Relaxed point defects in SnO2 (Pbca)

Each is one defect in a periodic cell, named by the atoms that it adds and removes. Nearby atoms may have rearranged, and its site needn't be the most stable one. Unless it was free, the lattice is the bulk crystal's, which may come from another functional.

Sn in place of one O atom (O63Sn33, charge +2), loosely relaxed in r2SCAN:
96
Lattice="9.6329 -5.7396 0 -9.6329 -5.7396 0 0 -5.7396 -10.9637" pbc="T T T"
O 2.514 -12.224 -10.797
O 2.268 -9.32 -10.794
O -7.146 -12.218 -10.735
Sn -0.802 -15.295 -10.262
Sn 5.828 -9.256 -10.226
Sn -3.593 -9.208 -10.18
O -4.94 -13.385 -10.105
Sn -1.299 -11.954 -10.13
Sn -1.297 -6.481 -10.145
O 4.684 -13.439 -10.038
O 0.132 -10.558 -10.022
O -0.256 -13.472 -9.231
O -4.731 -10.558 -9.147
O 4.881 -10.583 -9.109
O -0.089 -7.723 -9.104
Sn 1.573 -15.014 -8.979
Sn -6.036 -12.106 -8.98
Sn 3.546 -12.093 -8.998
Sn 1.278 -9.215 -8.987
O 7.163 -9.365 -8.558
O -2.289 -12.189 -8.351
O -2.516 -9.363 -8.427
O -2.358 -6.569 -8.333
O 2.234 -10.831 -8.073
O 2.629 -7.978 -8.081
O 2.597 -13.649 -8
O -7.316 -10.89 -7.96
Sn -1.234 -13.759 -7.406
Sn -3.567 -10.882 -7.435
Sn 6.073 -10.934 -7.434
Sn -1.25 -8.071 -7.408
O 4.654 -12.358 -7.254
O -9.484 -9.516 -7.319
O 0.145 -9.526 -7.267
O 4.723 -6.648 -7.281
O 5.028 -9.457 -6.482
O -0.117 -12.365 -6.419
O -4.664 -9.485 -6.43
O -0.135 -6.652 -6.406
Sn 1.268 -10.907 -6.267
Sn 3.602 -8.015 -6.274
Sn -6.044 -8.02 -6.21
Sn 1.229 -5.153 -6.222
O -2.533 -10.76 -5.653
O 7.383 -7.888 -5.652
O -2.533 -5.014 -5.669
O -2.247 -7.913 -5.622
O 2.309 -9.323 -5.378
O 2.55 -12.183 -5.31
O -7.367 -9.312 -5.298
O 2.527 -6.469 -5.317
Sn -1.245 -12.034 -4.705
Sn -3.547 -9.19 -4.716
Sn 6.087 -9.167 -4.724
Sn -1.27 -6.304 -4.725
O 0.135 -10.531 -4.527
O -4.924 -7.708 -4.512
O 4.682 -7.709 -4.543
O 0.116 -4.844 -4.513
O -4.694 -10.568 -3.735
O -0.131 -7.728 -3.654
O 9.513 -7.68 -3.694
O -4.684 -4.813 -3.725
Sn 1.305 -9.118 -3.644
Sn -6.045 -6.301 -3.562
Sn 3.544 -6.298 -3.558
Sn 1.245 -3.441 -3.517
O -2.564 -9.27 -2.91
O -2.297 -6.414 -2.938
O 7.391 -6.4 -2.906
O -2.524 -3.554 -2.944
O 2.221 -10.717 -2.712
O 2.514 -7.88 -2.61
O -7.138 -7.821 -2.592
O 2.257 -5.019 -2.575
Sn -1.298 -7.949 -2.016
Sn -3.577 -5.102 -2.002
Sn 6.028 -5.126 -2.026
Sn -1.238 -2.255 -1.993
O 4.657 -6.606 -1.848
O -5.024 -6.539 -1.785
O 0.138 -3.737 -1.792
O -0.03 -9.476 -1.36
O -4.593 -3.679 -0.999
O 4.837 -3.735 -1.029
Sn 1.413 -10.959 -0.926
O -0.225 -6.598 -0.918
O -0.067 -0.856 -0.925
Sn -6.146 -7.993 -0.824
Sn 3.597 -7.996 -0.839
Sn 1.242 -5.155 -0.783
O -2.637 -5.105 -0.161
O 6.932 -5.038 -0.219
O -2.225 -2.235 -0.184
O -2.175 -8.117 -0.087
O 2.466 -9.451 -0.014

Sn in place of one O atom (O63Sn33, charge +4), loosely relaxed in r2SCAN:
96
Lattice="9.6329 -5.7396 0 -9.6329 -5.7396 0 0 -5.7396 -10.9637" pbc="T T T"
O 2.194 -15.143 -10.752
O -7.125 -12.234 -10.755
O 2.503 -12.236 -10.753
O 2.315 -9.344 -10.787
Sn -0.824 -15.283 -10.409
Sn -1.262 -11.954 -10.173
Sn -3.641 -9.268 -10.177
Sn 5.861 -9.203 -10.158
Sn -1.372 -6.619 -10.178
O -4.94 -13.371 -10.101
O 4.647 -13.486 -9.996
O 0.159 -10.567 -10.024
O -0.109 -13.582 -9.305
O -4.741 -10.578 -9.109
O 4.951 -10.603 -9.118
O -0.084 -7.719 -9.126
Sn -6.051 -12.109 -8.974
Sn 3.577 -12.06 -8.978
Sn 1.304 -9.216 -8.985
Sn 1.535 -14.902 -8.848
O 7.237 -9.37 -8.581
O -2.222 -12.226 -8.404
O -2.515 -9.367 -8.438
O -2.28 -6.522 -8.377
O -7.391 -10.868 -8.051
O 2.285 -10.794 -8.051
O 2.606 -7.945 -8.057
O 2.599 -13.568 -7.94
Sn -1.219 -13.763 -7.409
Sn -3.544 -10.907 -7.428
Sn 6.105 -10.934 -7.425
O -9.467 -9.529 -7.356
Sn -1.231 -8.094 -7.398
O 4.715 -12.377 -7.262
O 0.167 -9.535 -7.278
O 4.734 -6.667 -7.288
O 5.042 -9.456 -6.497
O -0.086 -12.38 -6.442
O -4.65 -9.509 -6.417
O -0.125 -6.645 -6.435
Sn 3.601 -8.028 -6.252
Sn 1.298 -10.9 -6.246
Sn -5.992 -8.013 -6.182
Sn 1.265 -5.187 -6.219
O -2.501 -10.774 -5.664
O 7.399 -7.899 -5.658
O -2.502 -5.002 -5.687
O -2.251 -7.912 -5.636
O 2.584 -12.183 -5.302
O -7.364 -9.309 -5.337
O 2.308 -9.317 -5.322
O 2.569 -6.46 -5.305
Sn -1.222 -12.053 -4.709
Sn -3.529 -9.22 -4.703
Sn 6.087 -9.183 -4.731
Sn -1.253 -6.304 -4.749
O 0.162 -10.571 -4.51
O -4.904 -7.735 -4.48
O 4.693 -7.728 -4.525
O 0.133 -4.84 -4.537
O -4.658 -10.599 -3.695
O -0.11 -7.717 -3.69
O 9.526 -7.7 -3.694
O -4.69 -4.828 -3.727
Sn 1.286 -9.155 -3.568
Sn -6.041 -6.318 -3.546
Sn 3.578 -6.33 -3.517
Sn 1.273 -3.457 -3.533
O -2.294 -6.394 -2.965
O -2.538 -9.296 -2.89
O 7.413 -6.416 -2.891
O -2.568 -3.562 -2.926
O 2.26 -10.727 -2.621
O -7.132 -7.841 -2.575
O 2.288 -5.028 -2.571
O 2.513 -7.897 -2.539
Sn -1.293 -7.917 -2.072
Sn 6.072 -5.159 -1.994
Sn -3.608 -5.112 -2.001
Sn -1.245 -2.304 -2.028
O -4.983 -6.605 -1.799
O 4.683 -6.629 -1.779
O 0.161 -3.74 -1.792
O 0.026 -9.472 -1.5
O 4.94 -3.775 -0.964
Sn 1.375 -11.011 -0.883
O -0.205 -6.602 -0.937
O -4.763 -3.795 -0.93
O -0.16 -0.853 -0.866
Sn -6.102 -8.032 -0.833
Sn 3.551 -8.007 -0.774
Sn 1.272 -5.156 -0.79
O -2.658 -5.126 -0.169
O -2.31 -2.304 -0.242
O -2.155 -8.099 -0.103
O 7.095 -5.06 -0.119

Sn in place of one O atom (O63Sn33, charge +6), loosely relaxed in r2SCAN:
96
Lattice="9.6329 -5.7396 0 -9.6329 -5.7396 0 0 -5.7396 -10.9637" pbc="T T T"
O 7.241 -10.762 -10.947
O -7.132 -12.251 -10.773
O 2.486 -12.257 -10.76
O 2.342 -9.364 -10.796
O 2.089 -15.208 -10.715
Sn -0.995 -15.062 -10.418
Sn -1.3 -11.863 -10.188
Sn -3.695 -9.282 -10.183
O -4.97 -13.354 -10.12
Sn 5.792 -9.182 -10.096
Sn -1.449 -6.727 -10.141
O 4.584 -13.526 -9.98
O 0.171 -10.551 -10.036
O -0.051 -13.649 -9.346
O 5.015 -10.667 -9.102
O -4.751 -10.583 -9.099
O -0.078 -7.706 -9.101
Sn -6.061 -12.104 -8.988
Sn 3.569 -12.062 -8.984
Sn 1.323 -9.201 -9
Sn 1.618 -14.898 -8.804
O 7.33 -9.355 -8.669
O -2.507 -9.372 -8.467
O -2.171 -12.231 -8.406
O -2.253 -6.531 -8.325
O 2.319 -10.771 -8.078
O 2.613 -7.932 -8.067
O -7.359 -10.87 -8.021
O 2.55 -13.499 -7.883
Sn -1.192 -13.775 -7.387
Sn 6.095 -11.006 -7.371
Sn -3.53 -10.907 -7.429
O -9.495 -9.613 -7.449
Sn -1.213 -8.135 -7.366
O 4.705 -12.419 -7.263
O 0.179 -9.571 -7.305
O 4.774 -6.684 -7.328
O 5.107 -9.434 -6.545
O -0.048 -12.418 -6.438
O -4.645 -9.524 -6.412
O -0.096 -6.697 -6.397
Sn 1.324 -10.933 -6.291
Sn 3.648 -8.013 -6.285
Sn -5.989 -8.034 -6.159
Sn 1.27 -5.217 -6.211
O -2.476 -10.763 -5.669
O 7.423 -7.89 -5.652
O -2.475 -4.993 -5.687
O -2.252 -7.907 -5.625
O -7.391 -9.312 -5.355
O 2.374 -9.343 -5.412
O 2.59 -12.191 -5.303
O 2.574 -6.487 -5.299
Sn -1.196 -12.03 -4.71
Sn -3.523 -9.219 -4.701
Sn 6.102 -9.171 -4.74
Sn -1.246 -6.305 -4.742
O 0.195 -10.545 -4.553
O -4.909 -7.749 -4.463
O 4.706 -7.723 -4.538
O 0.131 -4.838 -4.542
O -4.702 -4.818 -3.753
O -4.642 -10.592 -3.688
Sn 1.37 -9.107 -3.709
O -0.099 -7.752 -3.651
O 9.534 -7.671 -3.674
Sn -6.046 -6.31 -3.555
Sn 3.598 -6.315 -3.527
Sn 1.266 -3.451 -3.538
O -2.296 -6.374 -2.978
O -2.523 -9.298 -2.875
O 7.445 -6.39 -2.866
O -2.585 -3.55 -2.927
O 2.223 -10.676 -2.651
O 2.505 -7.881 -2.555
O -7.16 -7.813 -2.572
O 2.297 -5.014 -2.578
Sn -1.323 -7.887 -2.072
Sn 6.085 -5.157 -1.997
Sn -3.636 -5.098 -2.021
Sn -1.252 -2.309 -2.033
O -4.992 -6.607 -1.813
O 4.697 -6.631 -1.774
O 0.155 -3.737 -1.791
O -0.112 -9.533 -1.234
Sn 1.379 -11.054 -0.924
Sn -6.101 -8.046 -0.859
O -0.223 -6.612 -0.913
O -4.837 -3.822 -0.929
O 4.974 -3.817 -0.924
Sn 3.531 -8.004 -0.793
Sn 1.276 -5.162 -0.803
O -0.188 -0.829 -0.766
O -2.397 -2.299 -0.288
O -2.681 -5.071 -0.2
O -2.295 -7.964 -0.126

Sn in place of one O atom (O63Sn33, charge +5, atomic moments summing to 0.7 μB), loosely relaxed in r2SCAN:
96
Lattice="9.6329 -5.7396 0 -9.6329 -5.7396 0 0 -5.7396 -10.9637" pbc="T T T"
O -7.136 -12.228 -10.771
O 2.501 -12.243 -10.76
O 2.322 -9.347 -10.795
O 2.158 -15.165 -10.733
Sn -0.929 -15.203 -10.378
Sn -1.277 -11.924 -10.18
Sn -3.663 -9.279 -10.183
Sn -1.41 -6.678 -10.163
O -4.964 -13.357 -10.115
Sn 5.817 -9.187 -10.134
O 4.625 -13.503 -9.992
O 0.165 -10.566 -10.029
O -0.092 -13.616 -9.324
O -4.745 -10.577 -9.105
O 4.977 -10.626 -9.107
O -0.082 -7.716 -9.113
Sn -6.061 -12.097 -8.987
Sn 3.579 -12.062 -8.984
Sn 1.314 -9.21 -8.995
Sn 1.57 -14.892 -8.827
O 7.275 -9.37 -8.621
O -2.198 -12.226 -8.401
O -2.512 -9.365 -8.45
O -2.263 -6.526 -8.353
O 2.302 -10.786 -8.071
O 2.61 -7.934 -8.068
O -7.381 -10.862 -8.039
O 2.577 -13.532 -7.912
Sn -1.211 -13.765 -7.394
Sn 6.104 -10.967 -7.402
Sn -3.535 -10.902 -7.43
O -9.485 -9.566 -7.396
Sn -1.221 -8.116 -7.378
O 4.714 -12.396 -7.263
O 0.175 -9.554 -7.292
O 4.752 -6.667 -7.313
O 5.084 -9.438 -6.525
O -0.069 -12.401 -6.439
O -4.647 -9.517 -6.411
O -0.109 -6.677 -6.41
Sn 1.311 -10.925 -6.281
Sn 3.634 -8.014 -6.279
Sn -5.988 -8.024 -6.172
Sn 1.264 -5.203 -6.214
O -2.487 -10.767 -5.665
O 7.41 -7.892 -5.651
O -2.489 -5.003 -5.684
O -2.25 -7.912 -5.626
O 2.356 -9.337 -5.394
O 2.587 -12.188 -5.306
O -7.376 -9.312 -5.347
O 2.568 -6.479 -5.302
Sn -1.206 -12.036 -4.707
Sn -3.524 -9.218 -4.697
Sn 6.095 -9.179 -4.734
Sn -1.249 -6.309 -4.737
O 0.187 -10.552 -4.538
O -4.907 -7.743 -4.47
O 4.697 -7.727 -4.534
O 0.132 -4.843 -4.536
O -4.646 -10.596 -3.688
Sn 1.355 -9.118 -3.679
O -0.101 -7.75 -3.66
O 9.531 -7.684 -3.686
O -4.694 -4.825 -3.74
Sn -6.046 -6.311 -3.554
Sn 3.591 -6.32 -3.523
Sn 1.269 -3.454 -3.537
O -2.287 -6.399 -2.96
O -2.528 -9.301 -2.878
O 7.43 -6.403 -2.879
O -2.572 -3.562 -2.928
O 2.231 -10.689 -2.646
O -7.151 -7.822 -2.58
O 2.293 -5.02 -2.576
O 2.511 -7.889 -2.549
Sn -1.297 -7.92 -2.053
Sn 6.081 -5.157 -1.986
Sn -3.616 -5.111 -2.01
Sn -1.248 -2.308 -2.033
O -4.994 -6.601 -1.809
O 4.692 -6.631 -1.778
O 0.16 -3.737 -1.793
O -0.077 -9.508 -1.3
O 4.946 -3.788 -0.951
Sn 1.372 -11.013 -0.908
Sn -6.113 -8.031 -0.851
O -0.209 -6.606 -0.927
O -4.793 -3.808 -0.934
Sn 3.544 -8.007 -0.783
Sn 1.274 -5.159 -0.797
O -0.175 -0.834 -0.818
O -2.346 -2.311 -0.266
O -2.666 -5.107 -0.182
O -2.224 -8.041 -0.097
O 7.138 -5.049 -0.057

One O vacancy (O127Sn64, charge +2), loosely relaxed in r2SCAN:
191
Lattice="-9.6329 0 10.9637 9.6329 0 10.9637 -9.6329 11.4792 0" pbc="T T T"
O -4.688 6.64 1.794
Sn -8.389 8.032 1.967
O -2.556 2.158 2.577
O -2.253 5.034 2.562
O -7.38 6.45 2.912
O -7.098 9.324 2.906
Sn -3.6 0.603 3.545
Sn -1.28 3.453 3.52
Sn -3.567 6.331 3.509
O 0.1 1.926 3.609
O -4.947 4.851 3.684
O -9.511 7.726 3.675
O -4.697 1.992 4.548
O -0.119 4.821 4.531
O -4.691 7.72 4.53
O -9.779 10.588 4.548
Sn 1.24 0.581 4.709
Sn -6.078 3.477 4.707
Sn -8.384 6.334 4.708
Sn -6.077 9.2 4.706
O -2.565 0.703 5.319
O -2.265 3.563 5.317
O -2.557 6.431 5.303
O -11.906 9.309 5.331
O 2.236 2.196 5.618
O -7.076 10.799 5.64
O -7.09 5.048 5.665
O -7.385 7.925 5.651
Sn -3.575 8.015 6.248
Sn -3.571 2.291 6.27
Sn -1.255 5.15 6.256
Sn -10.899 10.899 6.274
O 0.114 0.915 6.411
O -4.964 3.765 6.439
O -9.504 6.639 6.427
O -4.951 9.509 6.422
O -4.683 0.894 7.279
O 4.953 0.9 7.285
O -0.134 3.771 7.282
O -4.692 6.628 7.275
O -9.767 9.512 7.286
Sn -8.388 2.3 7.408
Sn 1.249 2.285 7.443
Sn -6.065 10.894 7.448
Sn -6.078 5.149 7.46
Sn -8.388 8.023 7.456
O -2.268 5.041 8.05
O -2.558 7.91 8.04
O -2.579 2.187 8.076
O -12.187 7.912 8.061
O -11.908 10.788 8.065
O -2.231 10.805 8.081
O -7.339 0.705 8.309
O 2.258 0.696 8.383
O -7.103 3.552 8.416
O 2.553 3.565 8.398
O -7.379 6.429 8.4
O -7.075 9.308 8.387
Sn -3.578 0.594 9.007
Sn 6.062 0.597 9.002
Sn -1.257 3.462 9.004
Sn -13.191 6.324 8.999
Sn -3.572 6.318 8.986
Sn -10.89 9.202 9.004
Sn -1.256 9.193 8.955
O -9.49 1.934 9.179
O 0.127 1.978 9.162
O -4.968 4.839 9.186
O -9.505 7.717 9.178
O 0.144 7.761 9.182
O -14.601 10.591 9.164
O -4.934 10.58 9.17
Sn -8.292 0.527 10.039
O 4.964 1.969 10.042
O -9.76 4.83 10.025
O -0.143 4.86 10.021
O -14.317 7.708 10.02
O -4.716 7.688 10.01
O -9.772 10.589 10.024
O -4.759 1.945 10.051
Sn 1.246 0.591 10.184
Sn -6.1 3.458 10.198
Sn 3.558 3.459 10.197
Sn -8.383 6.326 10.192
Sn 1.245 6.336 10.202
Sn -15.694 9.179 10.175
Sn -6.076 9.195 10.182
O -0.172 10.699 10.176
O -2.311 9.226 10.716
O -2.582 0.697 10.804
O 7.127 0.712 10.834
O -11.89 3.548 10.802
O -2.285 3.568 10.796
O -12.188 6.435 10.793
O -2.577 6.414 10.791
O -11.905 9.312 10.798
O 2.265 2.169 11.132
O 2.544 5.049 11.139
O -7.364 7.895 11.144
O 2.25 7.93 11.136
O -16.742 10.781 11.122
O -7.077 10.778 11.124
O -7.551 2.093 11.179
O -7.123 4.994 11.177
Sn -3.577 2.281 11.744
Sn -1.259 5.148 11.741
Sn -10.896 5.15 11.727
Sn -13.197 8.022 11.738
Sn -3.612 7.963 11.727
Sn -1.472 10.714 11.742
Sn -10.89 10.895 11.743
Sn 6.052 2.299 11.765
O 0.125 0.9 11.904
O -5.013 3.723 11.936
O 4.676 3.773 11.915
O -9.497 6.609 11.92
O 0.105 6.665 11.904
O -14.593 9.512 11.893
O -4.925 9.509 11.891
O -9.793 3.683 12.718
O -4.72 0.916 12.778
O 4.954 0.882 12.758
O -0.134 3.768 12.759
O -4.689 6.629 12.78
O -9.772 9.502 12.762
O -0.145 9.576 12.777
Sn 1.251 2.283 12.928
Sn 3.553 5.161 12.934
Sn -8.391 8.018 12.931
Sn -15.698 10.883 12.921
Sn -6.075 10.883 12.92
Sn -8.268 2.418 13.035
Sn -6.056 5.176 12.952
O -2.573 2.182 13.541
O -2.262 5.05 13.537
O -12.189 7.913 13.533
O -2.555 7.929 13.51
O -11.906 10.787 13.538
O -2.297 10.778 13.571
O -7.476 0.662 13.781
O 2.265 0.696 13.864
O 2.548 3.575 13.874
O -7.375 6.437 13.884
O -7.074 9.294 13.86
O -7.044 3.635 13.958
Sn -3.571 0.595 14.486
Sn -1.252 3.46 14.48
Sn -3.544 6.333 14.494
Sn -10.89 9.2 14.483
Sn -1.265 9.19 14.52
O 0.126 1.972 14.645
O -14.603 10.6 14.65
O -4.955 10.58 14.643
O -4.925 4.854 14.667
O -9.508 7.709 14.651
O -4.687 1.981 15.521
O -0.133 4.848 15.507
O -4.675 7.713 15.5
O -9.76 10.582 15.502
Sn 1.258 0.586 15.657
Sn -6.024 3.493 15.741
Sn -8.384 6.33 15.679
Sn -6.07 9.186 15.655
O -2.558 0.696 16.281
O -2.256 3.564 16.284
O -2.54 6.444 16.282
O -11.887 9.299 16.29
O 2.258 2.181 16.599
O -7.071 5.06 16.643
O -7.369 7.915 16.615
O -7.072 10.778 16.597
Sn -3.549 2.281 17.234
Sn -1.252 5.152 17.228
Sn -3.562 8.01 17.231
Sn -10.887 10.896 17.208
O 0.13 0.898 17.382
O -4.921 3.774 17.442
O -9.51 6.641 17.394
O -4.943 9.489 17.377
O -0.133 3.762 18.257
O -4.69 6.636 18.253
O -9.73 9.553 18.267
Sn -6.074 5.162 18.444
Sn -8.372 8.025 18.406
Sn -6.038 10.872 18.371
O -2.537 2.162 19.033
O -2.259 5.036 19.023
O -7.379 6.455 19.375
O -7.099 9.336 19.362
Sn -1.249 3.454 19.969
O -4.949 4.847 20.152
